Relaxed point defects in Cu4Si5O12 (I-4)

Each is one defect in a periodic cell, named by the atoms that it adds and removes. Nearby atoms may have rearranged, and its site needn't be the most stable one. Unless it was free, the lattice is the bulk crystal's, which may come from another functional.

One interstitial O atom (Cu12O37Si15, charge -2), relaxed in r2SCAN:
64
Lattice="0 12.5309 0 -12.5309 0 0 -6.2655 6.2655 9.3675" pbc="T T T"
O -4.437 6.232 0.267
O -8.104 6.296 0.261
Si -5.093 4.814 0.737
Si -7.445 7.709 0.739
Cu -9.406 3.142 0.764
O -4 3.637 0.782
O -8.54 8.885 0.778
Cu -3.138 9.4 0.757
O -11.333 0.613 0.895
O -1.191 11.929 0.883
O -5.721 5.046 2.213
O -6.826 7.481 2.218
O -9.924 2.307 2.326
Cu -9.337 9.462 2.345
O -2.606 10.237 2.313
Cu -3.202 3.061 2.352
Si -13.943 11.308 2.367
Si -11.117 13.764 2.379
O -12.527 10.64 2.835
O -12.529 14.434 2.85
Si -6.267 6.264 3.122
O -14.29 12.522 3.381
O -10.764 12.549 3.391
Cu -9.28 3.036 3.901
Cu -3.271 9.527 3.893
O -10.189 9.984 3.897
Si -11.339 11.101 3.853
Si -13.723 13.966 3.858
O -14.872 15.085 3.906
O -7.49 5.716 4.024
O -5.036 6.815 4.012
O -6.169 12.443 4.716
O -11.989 11.302 5.33
O -13.081 13.758 5.336
O -3.717 8.617 5.444
Cu -9.286 9.52 5.449
O -8.802 3.915 5.456
Si -7.69 5.071 5.502
Si -4.832 7.466 5.489
Cu -15.76 15.558 5.457
O -6.24 4.507 5.967
O -6.281 8.025 5.959
Si -12.537 12.527 6.229
O -8.157 6.258 6.517
O -4.361 6.278 6.504
Si -5.027 4.865 6.978
Si -7.492 7.678 6.977
O -8.571 8.866 7.027
Cu -15.744 9.482 6.995
Cu -9.33 15.594 7.005
O -16.482 16.206 7.033
O -13.757 11.976 7.134
O -11.321 13.078 7.139
O -6.863 7.468 8.459
O -18.178 17.612 8.462
Cu -9.411 9.387 8.59
O -15.162 10.258 8.572
Si -13.985 11.351 8.612
Si -11.087 13.704 8.615
O -9.914 14.801 8.572
Cu -15.651 15.673 8.588
O -12.569 10.697 9.086
O -12.501 14.364 9.091
Si -6.26 6.274 9.359

One interstitial O atom (Cu12O37Si15, charge -1, atomic moments summing to 0.9 μB), loosely relaxed in r2SCAN:
64
Lattice="0 12.5309 0 -12.5309 0 0 -6.2655 6.2655 9.3675" pbc="T T T"
Si -0.026 12.498 0.002
O -8.132 6.242 0.237
O -4.451 6.267 0.222
Cu -9.443 3.169 0.712
O -3.939 3.691 0.735
Si -5.068 4.84 0.707
Si -7.517 7.658 0.752
O -8.646 8.804 0.788
O -11.392 0.657 0.887
Cu -3.171 9.396 0.9
O -1.175 11.806 0.898
O -5.666 5.048 2.195
O -6.925 7.416 2.236
O -9.992 2.398 2.301
Cu -3.17 3.108 2.306
Cu -9.378 9.441 2.346
Si -13.943 11.231 2.412
Si -11.161 13.819 2.358
O -2.584 10.145 2.476
O -12.563 1.946 2.859
O -12.492 10.64 2.893
Si -6.275 6.229 3.12
O -14.271 12.519 3.348
O -10.748 12.607 3.357
Si -13.758 13.965 3.842
Cu -9.379 3.106 3.894
O -10.119 10.071 3.904
Si -11.303 11.161 3.862
O -14.933 15.065 3.873
O -7.465 5.575 4.001
O -5.083 6.834 4.003
Cu -3.908 10.392 4.024
O -5.042 11.505 4.712
O -3.695 8.639 5.347
O -13.135 13.785 5.331
Cu -9.343 9.45 5.449
O -11.891 11.395 5.355
O -8.787 3.839 5.483
Si -7.663 4.997 5.501
Si -4.813 7.517 5.459
Cu -15.686 15.628 5.455
O -6.226 4.43 6.004
O -6.277 8.041 5.985
Si -12.524 12.593 6.234
O -8.138 6.214 6.467
O -4.377 6.291 6.463
Cu -15.72 9.478 6.894
Si -4.999 4.885 6.971
Si -7.496 7.633 6.96
O -8.619 8.789 6.999
O -16.415 16.254 7.022
O -13.711 11.976 7.131
O -11.338 13.23 7.133
Cu -9.386 15.656 7.076
O -6.956 7.399 8.472
O -15.127 10.203 8.508
O -18.132 17.619 8.465
Cu -9.421 9.358 8.552
Si -13.97 11.314 8.584
Si -11.133 13.786 8.642
Cu -15.671 15.657 8.589
O -9.99 14.919 8.658
O -12.551 10.682 9.086
O -12.568 14.374 9.139

One interstitial Cu atom (Cu13O36Si15, charge +1), relaxed in r2SCAN:
64
Lattice="0 12.5309 0 -12.5309 0 0 -6.2655 6.2655 9.3675" pbc="T T T"
O -4.323 6.189 0.174
O -7.99 6.215 0.3
Si -4.988 4.776 0.617
Cu -9.393 3.243 0.696
O -3.903 3.594 0.694
O -11.396 0.837 0.841
Si -7.422 7.633 0.824
Cu -3.084 9.46 0.839
O -8.539 8.794 0.883
O -1.228 12.092 0.883
O -5.63 5.006 2.093
O -9.989 2.52 2.279
Cu -3.144 3.143 2.318
Si -11.15 13.943 2.335
O -6.917 7.379 2.39
Cu -9.277 9.462 2.431
O -2.572 10.342 2.365
Si -13.953 11.467 2.373
O -12.513 10.843 2.829
O -12.56 2.015 2.874
Si -6.181 6.083 3.124
O -10.694 12.708 3.297
O -14.35 12.662 3.393
Si -11.316 11.306 3.819
O -14.909 2.692 3.931
Cu -9.309 3.078 3.886
Cu -3.234 9.543 3.882
O -10.182 10.148 3.859
Si -13.757 14.1 3.877
O -7.33 5.426 4.035
O -4.981 6.728 3.997
Cu -7.597 8.48 3.979
Cu -9.412 9.397 5.332
O -11.881 11.512 5.32
Si -4.9 7.486 5.432
O -3.889 8.726 5.401
O -13.128 13.891 5.358
Si -7.561 4.848 5.538
Cu -15.579 15.825 5.538
O -8.627 16.188 5.493
O -6.473 8.022 5.694
O -6.116 4.369 6.097
Si -12.517 12.688 6.238
O -8.111 6.092 6.442
O -4.525 6.42 6.58
Si -7.577 7.559 6.861
O -8.741 8.674 6.878
Cu -15.749 9.502 6.942
Si -4.963 4.927 7.095
O -13.709 12.053 7.124
Cu -9.249 15.529 7.086
O -16.247 16.446 7.146
O -11.339 13.288 7.163
O -6.854 7.472 8.293
Cu -9.447 9.271 8.48
O -15.075 10.247 8.483
Si -13.893 11.332 8.56
O -18.131 17.653 8.57
Si -11.033 13.755 8.68
O -9.873 14.862 8.678
Cu -15.523 15.756 8.694
O -12.465 10.662 8.972
Si -6.274 6.374 9.343
O -12.412 14.358 9.322

Cu in place of one O atom (Cu13O35Si15, charge +1), loosely relaxed in r2SCAN:
63
Lattice="0 12.5309 0 -12.5309 0 0 -6.2655 6.2655 9.3675" pbc="T T T"
O -8.049 6.068 0.138
O -4.385 6.311 0.256
Si -7.519 7.519 0.653
O -8.719 8.589 0.667
O -3.662 3.801 0.83
Si -4.873 4.86 0.806
Cu -3.139 9.424 0.76
O -1.277 12.01 0.846
O -11.612 1.05 0.927
Cu -9.374 2.889 1.135
O -6.946 7.324 2.154
Cu -9.392 9.313 2.202
O -5.438 5.088 2.306
Si -13.926 11.368 2.33
Cu -2.97 3.189 2.419
O -2.515 10.208 2.354
Si -11.104 13.978 2.408
Cu -8.781 13.637 2.629
O -12.431 10.809 2.69
Si -6.196 6.263 3.11
O -10.491 12.575 3.11
O -12.349 14.478 3.303
O -14.257 12.588 3.351
Cu -9.471 3.122 3.604
O -10.089 10.046 3.73
Si -11.22 11.175 3.688
O -7.327 5.538 4.009
O -5.087 7.072 3.961
Cu -3.161 9.505 3.963
O -14.835 15.115 4.023
Si -13.732 13.952 4.054
O -11.806 11.474 5.153
O -8.871 3.837 5.279
Cu -9.46 9.421 5.339
Si -7.731 4.995 5.476
Si -4.964 7.626 5.479
Cu -15.672 15.754 5.538
O -3.838 8.786 5.554
O -13.358 13.582 5.583
O -6.451 8.15 5.892
O -6.398 4.436 6.224
O -8.285 6.252 6.347
Si -12.522 12.383 6.282
O -4.568 6.378 6.44
Si -7.668 7.676 6.857
O -8.815 8.799 6.929
Cu -9.469 15.642 6.898
Si -5.101 4.973 7.058
O -13.538 11.451 7.143
O -16.478 16.387 7.059
Cu -15.672 9.303 7.203
O -11.334 13.045 7.152
O -7.049 7.487 8.343
O -10.026 14.934 8.528
Cu -15.728 15.618 8.544
Cu -9.364 9.438 8.566
Si -11.124 13.747 8.604
O -18.063 17.825 8.596
Si -13.804 11.024 8.697
O -14.939 9.853 8.843
O -12.579 14.309 9.069
O -12.368 10.54 9.28
Si -6.373 6.444 9.353

Cu in place of one O atom (Cu13O35Si15, charge -1), loosely relaxed in r2SCAN:
63
Lattice="0 12.5309 0 -12.5309 0 0 -6.2655 6.2655 9.3675" pbc="T T T"
Si -12.439 0.222 0.075
O -8.179 6.082 0.245
O -4.35 6.27 0.167
O -3.835 3.705 0.743
Si -4.964 4.851 0.693
Cu -3.209 9.451 0.676
Si -7.598 7.507 0.759
O -8.741 8.642 0.788
O -1.091 11.983 0.883
O -11.435 1.083 0.99
Cu -8.945 2.842 1.152
O -5.516 5.108 2.192
O -2.568 10.197 2.238
O -7.038 7.314 2.265
Cu -9.457 9.37 2.32
Si -13.917 11.303 2.322
Cu -3.26 3.027 2.359
Cu -7.078 2.639 2.553
Si -11.1 14.109 2.576
O -12.538 10.611 2.838
Si -6.216 6.221 3.124
O -12.662 14.525 3.054
O -14.366 12.476 3.345
O -10.842 12.617 3.305
Cu -9.312 2.808 3.454
Cu -3.182 9.46 3.839
Si -11.354 11.181 3.806
O -5.032 7.005 3.899
O -10.165 10.085 3.854
Si -13.871 13.921 3.921
O -15.125 14.944 3.956
O -7.23 5.498 4.124
O -8.813 3.766 5.325
O -11.992 11.334 5.295
Si -4.9 7.536 5.425
O -3.796 8.716 5.439
Cu -9.436 9.428 5.401
O -13.388 13.64 5.448
Cu -15.803 15.62 5.517
Si -7.703 4.908 5.555
O -6.374 8.044 5.891
O -6.358 4.398 6.343
Si -12.665 12.442 6.254
O -8.241 6.199 6.419
O -4.46 6.287 6.364
Si -7.573 7.603 6.904
O -8.691 8.767 6.941
Cu -9.483 15.604 6.89
Si -5.026 4.944 7.096
Cu -15.682 9.319 7.07
O -11.472 13.106 7.126
O -16.43 16.321 7.093
O -13.793 11.711 7.154
O -6.926 7.454 8.379
Cu -9.398 9.356 8.529
O -10.132 14.937 8.499
Si -11.196 13.727 8.592
Cu -15.715 15.611 8.622
O -17.878 17.872 8.633
O -15.031 9.91 8.693
Si -13.962 11.111 8.662
O -12.453 10.67 9.1
O -12.625 14.239 9.182

Cu in place of one O atom (Cu13O35Si15, charge -3), loosely relaxed in r2SCAN:
63
Lattice="0 12.5309 0 -12.5309 0 0 -6.2655 6.2655 9.3675" pbc="T T T"
O -8.035 6.169 0.141
O -4.364 6.4 0.206
Cu -9.479 2.183 0.461
Si -7.642 7.696 0.629
O -8.809 8.731 0.592
Cu -10.44 12.49 0.583
Si -4.887 4.984 0.807
O -3.672 3.916 0.86
Cu -3.023 9.305 0.914
O -1.272 11.517 0.914
Cu -9.41 10.518 1.788
O -6.965 7.479 2.12
Si -11.073 13.995 2.202
O -5.426 5.276 2.304
Cu -3.036 3.131 2.404
O -2.265 9.795 2.534
Si -13.815 11.094 2.467
O -10.514 2.936 2.584
O -12.754 14.13 2.568
O -12.336 10.728 3.015
Si -6.359 6.356 3.085
O -14.45 12.292 3.383
O -10.698 12.862 3.41
O -7.575 5.537 3.778
O -9.754 10.307 3.784
Si -11.014 11.32 3.798
Si -13.77 13.741 3.755
O -14.923 14.879 3.935
Cu -9.769 3.405 4.121
Cu -2.951 9.142 4.084
O -5.411 7.088 4.177
O -13.097 13.544 5.231
Si -7.634 5.039 5.329
Cu -9.215 9.543 5.398
O -11.532 11.379 5.376
Cu -15.711 15.526 5.491
O -8.833 4.001 5.579
O -6.182 4.354 5.589
O -16.188 8.458 5.615
Si -4.961 7.511 5.68
O -7.919 6.373 6.203
Si -12.366 12.476 6.206
O -6.186 8.32 6.382
O -4.617 6.196 6.543
Si -5.204 4.699 6.877
O -8.694 8.777 7.041
O -16.537 16.163 7.008
Si -7.506 7.662 7.099
O -13.466 11.706 7.127
O -11.304 13.301 7.119
Cu -15.516 9.097 7.224
Cu -9.408 15.824 7.153
O -6.306 17.297 8.067
O -7.178 7.196 8.599
Cu -9.297 9.489 8.633
Si -13.789 11.165 8.647
Si -11.164 13.879 8.625
O -14.826 9.945 8.694
O -10.046 15.045 8.682
Cu -15.891 16.709 8.904
O -12.608 14.414 9.081
O -12.341 10.667 9.248
Si -6.324 18.429 9.323

Cu in place of one O atom (Cu13O35Si15, charge -2, atomic moments summing to 0.6 μB), loosely relaxed in r2SCAN:
63
Lattice="0 12.5309 0 -12.5309 0 0 -6.2655 6.2655 9.3675" pbc="T T T"
O -8.144 6.237 0.116
O -4.463 6.415 0.209
Cu -9.647 2.299 0.451
Si -7.688 7.737 0.614
O -8.849 8.799 0.589
Cu -10.337 12.476 0.586
Si -4.983 5.004 0.822
O -3.782 3.921 0.858
Cu -3.02 9.285 0.897
O -1.073 11.468 0.896
Cu -9.425 10.252 1.893
O -7.028 7.525 2.103
O -5.499 5.312 2.324
Si -11.02 13.964 2.27
Cu -3.085 3.122 2.366
Si -13.743 11.054 2.441
O -2.201 9.767 2.48
O -10.379 2.871 2.605
O -12.677 14.099 2.587
Si -6.408 6.421 3.086
O -12.293 10.69 3.067
O -14.421 12.271 3.294
O -10.622 12.782 3.405
Si -13.766 13.711 3.718
O -7.637 5.647 3.807
O -9.751 10.264 3.865
Si -11.006 11.281 3.89
O -14.909 14.855 3.861
Cu -2.901 9.117 4.03
O -5.434 7.169 4.143
Cu -9.719 3.416 4.158
O -13.135 13.501 5.207
Si -7.647 5.093 5.337
O -11.542 11.377 5.441
Cu -15.683 15.504 5.425
O -6.201 4.348 5.499
Cu -9.159 9.515 5.483
O -8.872 4.1 5.622
Si -4.922 7.533 5.64
O -16.12 8.44 5.58
Si -12.418 12.476 6.232
O -7.83 6.398 6.272
O -6.101 8.357 6.4
O -4.604 6.176 6.458
Si -5.187 4.671 6.748
O -16.511 16.162 6.941
O -8.591 8.783 7.137
O -13.529 11.713 7.143
O -11.373 13.336 7.121
Si -7.389 7.685 7.153
Cu -15.539 9.136 7.199
Cu -9.441 15.863 7.17
O -6.23 17.246 7.996
O -6.962 7.174 8.621
Si -11.222 13.906 8.626
Cu -9.332 9.479 8.674
O -14.958 9.997 8.709
Si -13.892 11.202 8.663
O -10.09 15.055 8.683
Cu -16.02 16.629 8.957
O -12.671 14.46 9.064
Si -18.715 18.339 9.25
O -12.47 10.696 9.3

Si in place of one O atom (Cu12O35Si16, charge +2), loosely relaxed in r2SCAN:
63
Lattice="0 12.5309 0 -12.5309 0 0 -6.2655 6.2655 9.3675" pbc="T T T"
O -7.989 6.085 0.015
O -4.344 6.3 0.254
Si -7.481 7.5 0.635
O -8.697 8.559 0.658
O -3.59 3.793 0.818
Si -4.814 4.855 0.823
O -11.889 1.091 0.881
Cu -3.06 9.384 0.859
O -1.416 11.915 0.867
Cu -9.422 2.72 1.064
O -6.946 7.234 2.136
Cu -9.284 9.432 2.148
Si -11.244 1.614 2.252
O -5.311 5.083 2.345
Cu -2.967 3.182 2.438
Si -13.915 11.351 2.383
O -2.414 10.112 2.476
Si -8.759 13.541 2.602
O -12.348 10.93 2.661
O -10.439 12.764 2.931
Si -6.187 6.201 3.114
O -12.399 14.501 3.32
O -14.263 12.573 3.39
Cu -9.363 2.993 3.645
O -9.908 10.296 3.646
Si -11.124 11.33 3.618
O -7.328 5.39 3.929
O -5.17 7.051 4.035
Cu -3.123 9.44 4.052
Si -13.761 13.948 4.092
O -14.893 15.094 4.063
O -11.659 11.673 5.083
O -8.898 3.798 5.32
Cu -9.408 9.546 5.259
Si -7.762 4.971 5.428
Si -5.016 7.613 5.544
O -3.865 8.754 5.615
O -13.378 13.587 5.624
Cu -15.726 15.751 5.578
O -6.481 8.174 5.981
O -6.445 4.463 6.233
O -8.371 6.281 6.169
Si -12.454 12.427 6.285
O -4.604 6.376 6.512
Si -7.783 7.66 6.799
O -8.918 8.809 6.852
Cu -9.428 15.638 6.963
Si -5.165 4.971 7.1
O -13.38 11.368 7.106
O -16.545 16.373 7.102
O -11.301 13.124 7.171
Cu -15.662 9.25 7.252
O -7.328 7.368 8.323
Cu -9.363 9.452 8.523
Si -11.075 13.773 8.646
O -9.947 14.939 8.607
Cu -15.737 15.608 8.56
O -18.178 17.802 8.624
Si -13.729 10.994 8.67
O -14.882 9.833 8.852
O -12.513 14.355 9.127
Si -6.57 6.39 9.333
O -12.327 10.521 9.336

Si in place of one O atom (Cu12O35Si16, charge -2), loosely relaxed in r2SCAN:
63
Lattice="0 12.5309 0 -12.5309 0 0 -6.2655 6.2655 9.3675" pbc="T T T"
Cu -9.399 1.968 0.063
O -8.285 6.221 0.189
O -4.536 6.42 0.314
Si -7.779 7.732 0.611
O -8.896 8.84 0.619
Si -10.214 12.464 0.636
Cu -3.099 9.324 0.784
O -3.886 3.901 0.926
Si -5.081 4.995 0.884
O -0.978 11.611 0.874
Cu -9.542 10.475 1.809
O -7.078 7.548 2.079
O -2.249 9.87 2.326
Cu -3.076 3.145 2.405
O -5.643 5.272 2.376
Si -13.747 11.124 2.382
O -9.976 2.439 2.625
Si -10.866 13.641 2.569
O -12.502 14.061 2.738
Si -6.478 6.47 3.093
O -12.343 10.687 3.067
O -14.423 12.334 3.246
Si -13.703 13.713 3.765
O -7.707 5.804 3.909
Cu -2.961 9.238 3.886
O -9.878 10.097 3.895
O -10.675 12.665 3.907
O -14.789 14.921 3.872
O -5.438 7.26 4.046
Si -11.115 11.111 4.069
Cu -9.541 3.244 4.151
O -13.171 13.411 5.272
Si -7.722 5.172 5.407
Cu -15.616 15.609 5.395
O -6.273 4.421 5.55
Si -4.941 7.631 5.541
O -3.664 8.611 5.453
Cu -9.207 9.482 5.522
O -8.963 4.177 5.622
O -11.786 11.083 5.573
O -4.558 6.262 6.308
O -6.161 8.38 6.315
Si -12.515 12.34 6.292
O -7.915 6.417 6.424
Si -5.157 4.792 6.695
O -16.474 16.283 6.892
Cu -15.585 9.247 7.086
Cu -9.568 15.864 7.123
Si -7.406 7.764 7.172
O -8.598 8.867 7.196
O -13.705 11.734 7.205
O -11.398 13.127 7.167
O -6.094 17.42 8.01
Si -11.303 13.822 8.625
O -10.196 15 8.616
O -6.905 7.357 8.651
Cu -9.383 9.506 8.741
O -15.031 9.973 8.697
Si -14.007 11.204 8.719
Cu -15.903 16.686 8.854
O -12.775 14.377 8.996
Si -18.653 18.532 9.234
O -12.557 10.726 9.323

Si in place of one O atom (Cu12O35Si16, charge -1, atomic moments summing to 0.8 μB), loosely relaxed in r2SCAN:
63
Lattice="0 12.5309 0 -12.5309 0 0 -6.2655 6.2655 9.3675" pbc="T T T"
O -8.286 6.242 0.171
O -4.511 6.453 0.291
Cu -9.466 2.089 0.397
Si -7.757 7.745 0.597
O -8.871 8.872 0.593
Si -10.283 12.4 0.646
Cu -3.117 9.34 0.804
O -3.841 3.936 0.906
Si -5.033 5.031 0.883
O -1.041 11.56 0.862
Cu -9.548 10.401 1.838
O -7.07 7.558 2.069
Cu -3.045 3.187 2.4
O -5.56 5.326 2.384
O -2.288 9.865 2.387
Si -13.798 11.125 2.394
O -9.97 2.432 2.456
Si -10.908 13.65 2.546
O -12.504 14.084 2.761
Si -6.44 6.494 3.088
O -12.359 10.751 3.051
O -14.454 12.37 3.217
O -9.899 10.11 3.842
Si -13.731 13.726 3.775
O -7.665 5.777 3.871
O -10.635 12.683 3.855
O -14.784 14.954 3.884
Cu -9.48 3.25 3.989
Cu -2.971 9.244 3.976
O -5.435 7.298 4.072
Si -11.125 11.136 4.054
O -13.195 13.383 5.27
Si -7.69 5.124 5.358
Cu -15.577 15.648 5.421
O -8.909 4.087 5.523
O -6.23 4.394 5.527
Cu -9.242 9.442 5.474
Si -4.968 7.649 5.58
O -16.204 8.616 5.559
O -11.762 11.104 5.559
O -6.208 8.387 6.329
Si -12.521 12.334 6.301
O -4.609 6.282 6.368
O -7.906 6.356 6.387
Si -5.156 4.779 6.697
O -16.429 16.327 6.922
Si -7.456 7.722 7.142
Cu -9.517 15.831 7.068
O -8.673 8.795 7.157
Cu -15.599 9.215 7.209
O -13.689 11.679 7.214
O -11.408 13.144 7.154
O -6.103 17.341 8.016
O -6.941 7.295 8.62
Si -11.283 13.854 8.606
O -10.183 15.04 8.594
Cu -9.392 9.505 8.712
Si -13.988 11.203 8.749
O -15.006 9.95 8.785
Cu -15.846 16.686 8.868
O -12.763 14.393 8.983
Si -6.203 18.464 9.21
O -12.543 10.754 9.366

Si in place of one Cu atom (Cu11O36Si16, charge +1), loosely relaxed in r2SCAN:
63
Lattice="0 12.5309 0 -12.5309 0 0 -6.2655 6.2655 9.3675" pbc="T T T"
Si -12.504 0.158 0.043
O -4.271 6.343 0.095
O -7.973 6.122 0.327
Si -4.813 4.91 0.644
O -3.645 3.811 0.699
Cu -3.145 9.444 0.654
Si -7.439 7.589 0.804
O -8.628 8.666 0.828
O -1.167 12.018 0.896
O -11.467 1.033 0.979
Cu -9.34 3.182 1.055
O -5.38 5.137 2.143
Cu -3.124 3.141 2.329
O -6.84 7.395 2.3
Cu -9.405 9.366 2.333
O -2.542 10.145 2.269
Si -13.961 11.311 2.337
Si -11.277 13.913 2.55
O -10.111 2.596 2.73
O -12.516 10.734 2.816
Si -6.038 6.247 3.096
O -12.663 14.483 3.125
O -14.434 12.491 3.348
O -10.74 12.635 3.356
Si -9.667 4.069 3.536
O -10.17 10.076 3.842
Si -11.334 11.175 3.829
Cu -3.092 9.403 3.906
O -7.116 5.432 4.009
O -4.876 6.932 3.972
Si -13.952 13.909 3.964
O -15.118 15.008 3.954
O -8.808 3.858 5.107
O -11.97 11.382 5.299
Cu -9.393 9.438 5.37
Si -7.586 4.983 5.479
Si -4.781 7.498 5.49
O -16.183 8.652 5.541
O -13.436 13.641 5.47
Cu -15.803 15.632 5.539
O -6.27 8.035 5.877
O -6.366 4.36 6.328
O -8.19 6.239 6.296
Si -12.644 12.482 6.267
O -4.443 6.234 6.455
Si -7.508 7.637 6.846
Cu -9.452 15.657 6.758
O -8.614 8.793 6.892
Si -5.021 4.876 7.136
O -11.453 13.205 7.083
O -16.468 16.227 7.141
Cu -15.57 9.313 7.167
O -13.729 11.723 7.193
O -6.91 7.414 8.335
O -10.025 15.009 8.4
Cu -9.271 9.416 8.486
Si -11.115 13.818 8.545
Si -13.811 11.171 8.711
Cu -15.671 15.574 8.664
O -17.946 17.782 8.665
O -14.922 9.987 8.795
O -12.324 10.651 9.105
O -12.507 14.353 9.193
